Relaxed structures from a DFT study of an O vacancy holding one H in amorphous In-Ga-Zn oxide (In:Ga:Zn = 5:1:3)

They can include metastable forms and reference structures, such as a clean host or a free molecule. Learned potentials proposed many of the starting structures, and made any amorphous part.

A periodic cell (Ga8HIn40O95Zn24, charge +1), relaxed in HSE06:
168
Lattice="12.8931 0 0 0 12.8931 0 0 0 12.8931" pbc="T T T"
O 7.228 10.883 0.081
O 7.681 3.126 0.2
O 4.184 10.015 0.152
Zn 9.276 1.952 0.411
O 5.853 7.883 0.381
O 12.032 8.414 0.53
In 1.464 4.76 0.683
O 8.973 8.457 0.934
In 6.277 1.664 1.002
O 4.311 2.658 1.005
O 12.406 2.865 1.014
O 3.295 5.875 0.965
In 3.821 7.898 1.196
O 8.291 0.62 1.435
Zn 0.583 7.661 1.446
Zn 1.063 11.777 1.524
O 9.614 5.572 1.576
O 12.702 5.759 1.626
Zn 4.517 11.245 1.637
O 6.182 5.365 1.71
Zn 7.146 8.784 1.727
In 10.864 9.802 1.718
O 5.494 12.86 1.892
In 7.985 4.219 1.998
Zn 2.859 1.869 2.079
In 7.541 11.665 2.078
O 9.694 2.873 2.154
In 4.329 4.451 2.172
O 1.286 0.72 2.262
O 2.277 3.736 2.342
In 11.215 4.331 2.319
Ga 9.424 7.22 2.256
Ga 12.579 1.657 2.427
O 6.034 10.195 2.492
O 2.72 11.149 2.543
O 2.042 8.069 2.553
O 12.627 10.733 2.553
O 11.256 0.462 2.832
O 9.288 10.615 2.847
O 6.595 2.713 2.921
O 4.705 7.869 3.114
O 7.905 7.687 3.236
O 10.776 8.054 3.209
In 9.24 1.125 3.388
In 6.224 6.482 3.614
O 12.465 3.037 3.695
In 1.454 9.797 3.706
O 3.708 1.418 3.818
Zn 5.604 0.535 3.906
Zn 1.246 4.113 3.874
O 7.74 5.029 3.993
O 7.457 12.798 3.966
O 4.437 5.311 4.139
O 10.778 5.366 4.201
In 2.708 12.511 4.163
In 2.958 7.034 4.266
In 5.169 9.668 4.323
In 11.685 11.927 4.342
Zn 9.487 9.245 4.35
In 12.213 6.84 4.52
O 1.195 5.861 4.605
O 4.604 11.691 4.8
In 7.083 3.192 4.913
O 0.347 8.576 4.864
O 0.992 11.554 4.938
O 9.107 2.532 5.029
Zn 8.923 6.091 5.047
O 3.189 9.142 4.957
O 7.143 9.932 5.2
O 9.802 12.821 5.172
O 10.848 10.287 5.319
Zn 10.363 3.977 5.49
Zn 0.029 2.417 5.638
O 1.74 3.246 5.592
O 6.008 7.425 5.614
In 8.1 11.731 5.674
O 12.244 0.631 5.83
O 5.704 1.763 5.785
In 3.611 2.288 5.759
O 8.98 7.847 5.922
O 2.808 0.311 6.268
O 3.151 6.697 6.4
Ga 7.299 8.518 6.358
O 6.645 4.432 6.505
In 5.043 5.783 6.508
In 12.185 9.268 6.513
Zn 2.026 5.013 6.608
O 11.819 7.067 6.609
In 10.262 1.281 6.681
O 11.492 3.083 6.812
O 9.398 5.129 6.761
Zn 2.849 8.633 6.827
In 4.426 11.934 6.904
In 0.875 12.597 6.909
O 3.853 3.95 6.991
O 6.496 12.153 7.059
O 8.956 11.44 7.639
In 9.942 7.037 7.703
O 1.116 8.68 7.742
O 12.597 11.071 7.703
In 6.484 1.303 7.767
O 8.536 1.906 7.778
O 3.919 10.071 7.756
In 7.981 4.269 8.081
O 7.112 9.052 8.082
O 1.082 1.381 8.219
Zn 11.932 4.248 8.245
O 0.884 5.144 8.23
O 10.937 8.87 8.348
O 4.53 0.591 8.457
In 12.884 7.044 8.498
O 5.234 5.71 8.619
O 10.959 0.765 8.747
Ga 4.666 3.964 8.664
In 10.648 10.954 8.662
In 7.23 11.096 8.804
O 6.235 3.08 9.011
O 8.388 6.313 8.999
Zn 2.846 1.385 9.074
O 11.183 5.827 9.062
Ga 12.564 1.457 9.325
In 0.943 10.078 9.291
O 1.886 11.993 9.282
H 2.798 11.695 9.355
Ga 4.57 9.777 9.479
Zn 7.206 7.771 9.554
O 7.131 0.227 9.657
O 3.281 3.297 9.68
In 9.063 1.163 9.785
O 12.563 3.224 9.921
O 8.733 3.506 10.005
In 1.534 4.462 10.188
O 2.642 6.291 10.245
Zn 4.55 6.359 10.3
O 0.32 8.198 10.327
O 5.297 8.193 10.281
Zn 5.3 0.537 10.408
O 2.846 9.767 10.361
O 12.082 10.702 10.37
O 9.518 11.847 10.353
In 9.683 5.403 10.595
O 3.356 0.86 11.012
O 7.91 9.043 10.984
O 12.814 0.759 11.103
In 6.962 3.676 11.18
Ga 1.576 7.257 11.323
Zn 1.723 12.845 11.292
O 5.154 4.768 11.5
O 10.447 7.249 11.481
In 11.547 8.989 11.482
In 11.228 12.316 11.53
O 10.237 1.372 11.719
O 5.805 1.896 11.714
O 7.807 5.834 11.707
In 3.876 2.857 11.801
Zn 8.733 10.711 11.827
In 11.926 2.786 11.908
O 0.563 5.819 11.883
In 6.013 9.52 11.935
O 1.858 3.422 12.028
O 10.815 4.483 12.083
Zn 8.625 7.59 12.153
Ga 2.581 10.031 12.162
O 1.45 11.405 12.546
Zn 11.623 6.157 12.728
O 2.096 8.309 12.724
O 10.582 10.692 12.663
Zn 6.142 6.009 12.76

A periodic cell (Ga8HIn40O95Zn24, charge +1), relaxed in r2SCAN:
168
Lattice="12.8931 0 0 0 12.8931 0 0 0 12.8931" pbc="T T T"
O 7.235 10.891 0.111
O 7.644 3.153 0.19
Zn 9.26 1.985 0.382
O 5.734 7.905 0.473
O 12.005 8.398 0.534
In 1.443 4.721 0.774
In 6.237 1.665 0.908
O 4.231 2.6 0.936
O 3.32 5.712 1.032
O 8.928 8.475 0.977
O 12.41 2.933 1.104
In 3.749 7.712 1.283
O 8.242 0.677 1.417
O 9.61 5.612 1.562
Zn 0.449 7.656 1.581
Zn 4.505 11.253 1.608
Zn 1.019 11.754 1.595
O 12.669 5.765 1.689
In 10.818 9.81 1.731
O 6.165 5.407 1.753
Zn 7.126 8.826 1.8
O 5.492 12.876 1.863
Zn 2.817 1.814 2.034
In 7.965 4.271 1.96
O 9.644 2.904 2.122
In 7.483 11.71 2.086
O 1.263 0.706 2.221
In 4.407 4.282 2.29
Ga 9.396 7.228 2.312
O 2.277 3.673 2.43
In 11.188 4.333 2.366
Ga 12.577 1.652 2.453
O 5.971 10.197 2.526
O 2.755 11.129 2.529
O 1.99 8.001 2.56
O 12.591 10.685 2.58
O 11.254 0.433 2.751
O 9.228 10.648 2.843
O 6.324 2.813 2.914
O 4.668 7.82 3.169
O 10.748 8.064 3.242
O 7.878 7.724 3.286
In 9.265 1.152 3.351
In 6.217 6.483 3.685
In 1.465 9.789 3.709
Zn 5.646 0.847 3.766
O 3.757 1.467 3.756
O 12.405 2.983 3.774
O 7.381 0.019 3.938
Zn 1.193 4.047 3.926
O 7.77 5.047 3.966
O 4.457 5.281 4.23
In 2.864 12.483 4.177
O 10.739 5.322 4.261
In 2.9 6.973 4.299
In 11.669 11.901 4.318
Zn 9.364 9.282 4.38
In 5.173 9.586 4.404
In 12.174 6.817 4.545
O 1.145 5.812 4.616
O 1.028 11.579 4.836
In 7.067 3.262 4.924
O 0.357 8.542 4.863
O 3.128 9.088 4.942
O 9.044 2.544 4.989
O 4.614 11.538 4.961
O 9.795 12.835 5.034
Zn 8.927 6.035 5.126
O 7.304 9.931 5.173
O 10.809 10.249 5.306
Zn 10.363 3.872 5.542
In 8.041 11.822 5.593
Zn 0.002 2.342 5.718
In 3.6 2.349 5.747
O 1.674 3.25 5.67
O 5.95 7.597 5.68
O 5.726 1.849 5.799
O 12.214 0.553 5.867
O 8.928 7.793 5.994
O 2.884 0.446 6.147
O 3.076 6.676 6.437
O 6.676 4.623 6.454
Ga 7.315 8.608 6.459
In 12.182 9.252 6.502
In 5 5.86 6.556
O 11.829 7.058 6.64
Zn 1.972 5 6.652
In 10.25 1.067 6.771
O 9.447 5.08 6.818
Zn 2.755 8.625 6.778
In 0.988 12.518 6.799
O 11.452 2.974 6.897
O 3.843 3.996 7.011
In 4.322 11.758 7.039
O 6.514 12.079 7.126
O 9.225 11.858 7.46
O 4.362 9.542 7.623
O 12.552 11.071 7.627
In 6.453 1.279 7.739
In 9.952 7.023 7.732
O 8.518 1.955 7.756
O 1.124 8.727 7.792
O 2.455 11.533 8.03
In 7.929 4.315 8.078
Zn 11.904 4.247 8.245
O 7.382 9.257 8.195
O 1.084 1.161 8.316
O 0.848 5.185 8.259
O 10.925 8.846 8.378
O 4.595 0.489 8.543
In 12.885 7.115 8.574
In 10.707 10.939 8.614
Ga 4.614 3.966 8.688
O 5.238 5.733 8.675
In 7.675 11.298 8.776
O 10.933 0.722 8.936
O 6.218 3.1 8.981
O 8.359 6.342 9.025
Zn 2.721 0.485 9.11
O 11.189 5.832 9.106
In 1.029 10.353 9.201
Ga 4.136 9.11 9.314
Ga 12.584 1.431 9.395
Zn 7.272 7.837 9.579
O 7.178 0.277 9.695
In 9.034 1.412 9.792
O 3.284 3.444 9.806
O 12.561 3.229 9.89
O 8.698 3.578 10.025
H 1.375 12.033 10.066
In 1.513 4.524 10.199
O 2.647 6.441 10.213
O 9.339 11.504 10.241
O 5.312 8.201 10.339
O 2.794 9.75 10.331
O 12.036 10.775 10.343
Zn 5.293 0.633 10.386
Zn 4.544 6.256 10.396
O 0.336 8.283 10.383
In 9.706 5.42 10.627
O 3.302 0.77 11.054
O 7.817 8.979 11.092
In 6.903 3.754 11.184
O 12.736 0.845 11.267
Ga 1.587 7.344 11.375
In 11.097 12.349 11.441
O 10.427 7.278 11.503
In 11.556 9.039 11.461
Zn 1.618 12.856 11.505
O 5.127 4.822 11.602
O 10.113 1.353 11.678
O 5.768 1.952 11.671
In 3.737 2.794 11.772
O 7.787 5.832 11.765
Zn 8.741 10.587 11.909
In 12.083 2.833 11.954
O 0.615 5.882 11.956
In 5.991 9.494 12.043
O 1.661 3.372 12.053
O 10.863 4.485 12.108
Zn 8.623 7.54 12.237
Ga 2.623 10.115 12.156
O 2.298 8.369 12.73
O 4.299 10.483 12.724
O 10.571 10.71 12.663
O 1.372 11.329 12.655
Zn 6.107 6.047 12.822
Zn 11.632 6.195 12.754

A periodic cell (Ga8HIn40O95Zn24, charge +1), relaxed in HSE06:
168
Lattice="12.8931 0 0 0 12.8931 0 0 0 12.8931" pbc="T T T"
O 7.629 3.15 0.206
O 7.258 10.802 0.185
Zn 9.246 1.969 0.391
O 5.721 7.908 0.487
O 12.045 8.478 0.566
In 1.462 4.721 0.768
In 6.222 1.678 0.905
O 4.223 2.602 0.93
O 3.316 5.712 1.039
O 8.974 8.472 0.978
O 12.35 2.921 1.082
In 3.739 7.7 1.286
O 8.225 0.683 1.439
O 9.609 5.601 1.588
O 12.653 5.732 1.632
Zn 0.409 7.614 1.619
Zn 4.518 11.249 1.607
Zn 1.034 11.754 1.612
O 6.167 5.388 1.744
In 10.83 9.837 1.739
Zn 7.172 8.886 1.791
O 5.5 12.888 1.851
In 7.969 4.272 1.967
O 1.231 0.729 2.137
Zn 2.811 1.808 2.057
O 9.632 2.907 2.125
In 7.476 11.727 2.111
In 4.405 4.287 2.275
Ga 9.405 7.231 2.312
Ga 12.556 1.647 2.424
O 2.283 3.676 2.422
In 11.177 4.326 2.381
O 1.976 8.011 2.545
O 5.967 10.209 2.562
O 12.587 10.713 2.608
O 2.77 11.134 2.555
O 11.236 0.447 2.788
O 9.225 10.644 2.827
O 6.285 2.816 2.924
O 4.65 7.818 3.161
O 7.869 7.72 3.258
O 10.754 8.052 3.253
In 9.253 1.167 3.368
In 6.207 6.498 3.644
Zn 5.66 0.899 3.736
O 12.417 2.978 3.748
In 1.452 9.786 3.712
O 3.734 1.421 3.775
O 7.378 0.023 3.947
Zn 1.2 4.044 3.924
O 7.738 5.061 3.956
O 4.457 5.3 4.204
In 2.912 12.428 4.23
O 10.74 5.307 4.274
In 2.882 6.971 4.279
In 11.67 11.92 4.334
Zn 9.375 9.304 4.378
In 5.17 9.553 4.413
O 1.126 5.83 4.546
In 12.159 6.81 4.567
O 1.052 11.576 4.848
O 8.984 2.575 4.947
In 7.033 3.291 4.921
O 0.336 8.542 4.856
O 3.109 9.062 4.929
O 4.613 11.468 5.03
Zn 8.912 6.033 5.112
O 9.787 12.867 5.064
O 7.354 9.947 5.174
O 10.829 10.265 5.303
Zn 10.31 3.852 5.565
In 8.044 11.842 5.601
Zn 12.867 2.345 5.689
O 1.667 3.246 5.669
O 5.944 7.634 5.667
O 5.712 1.873 5.804
In 3.582 2.325 5.755
O 12.227 0.538 5.884
O 8.919 7.781 6
O 2.898 0.429 6.175
O 6.654 4.65 6.441
O 3.065 6.654 6.409
In 4.989 5.875 6.526
Ga 7.326 8.627 6.452
In 12.186 9.25 6.493
O 11.831 7.05 6.64
Zn 1.988 4.975 6.684
In 10.278 1.025 6.821
O 9.403 5.078 6.819
Zn 2.74 8.608 6.769
In 0.994 12.5 6.808
O 11.44 2.967 6.893
O 3.837 3.982 6.999
In 4.334 11.733 7.078
O 6.538 12.097 7.132
O 9.264 11.839 7.466
O 4.336 9.528 7.64
O 12.546 11.057 7.636
In 6.46 1.286 7.725
O 8.528 1.928 7.745
In 9.951 7.001 7.709
O 1.11 8.719 7.799
O 2.453 11.519 8.036
In 7.877 4.367 8.083
O 7.381 9.294 8.183
O 1.081 1.128 8.327
Zn 11.927 4.231 8.255
O 0.849 5.204 8.281
O 10.932 8.813 8.346
O 4.618 0.461 8.55
O 5.24 5.731 8.638
In 12.858 7.124 8.581
In 10.703 10.873 8.62
Ga 4.617 3.969 8.666
In 7.703 11.33 8.766
O 6.214 3.097 8.944
O 10.926 0.746 8.965
O 8.358 6.366 9.022
Zn 2.729 0.453 9.109
O 11.174 5.823 9.087
In 1.022 10.349 9.2
Ga 4.117 9.101 9.328
Ga 12.595 1.418 9.409
Zn 7.287 7.884 9.565
O 7.204 0.288 9.701
In 9.022 1.464 9.781
O 3.306 3.492 9.825
O 12.598 3.217 9.893
O 8.656 3.607 10.008
H 1.349 12.021 10.075
In 1.531 4.547 10.211
O 2.664 6.46 10.201
O 9.331 11.433 10.235
O 5.314 8.217 10.337
O 2.783 9.757 10.329
O 12.021 10.755 10.342
Zn 5.311 0.648 10.38
Zn 4.558 6.252 10.367
O 0.334 8.276 10.389
In 9.697 5.439 10.607
O 3.285 0.781 11.044
O 7.811 8.957 11.119
In 6.907 3.77 11.212
O 12.705 0.837 11.275
Ga 1.615 7.365 11.363
In 11.058 12.345 11.399
O 10.477 7.276 11.515
In 11.594 9.048 11.51
Zn 1.602 12.857 11.525
O 5.162 4.855 11.592
O 10.07 1.337 11.662
O 5.76 1.973 11.668
In 3.726 2.777 11.768
O 7.826 5.827 11.781
In 12.08 2.825 11.94
O 0.66 5.891 11.944
Zn 8.748 10.551 11.936
O 10.864 4.468 12.038
O 1.669 3.385 12.054
In 5.992 9.471 12.056
Zn 8.667 7.535 12.242
Ga 2.657 10.131 12.153
Zn 11.666 6.138 12.701
O 2.365 8.377 12.702
O 4.337 10.531 12.686
O 10.581 10.734 12.664
O 1.413 11.329 12.675
Zn 6.134 6.066 12.826
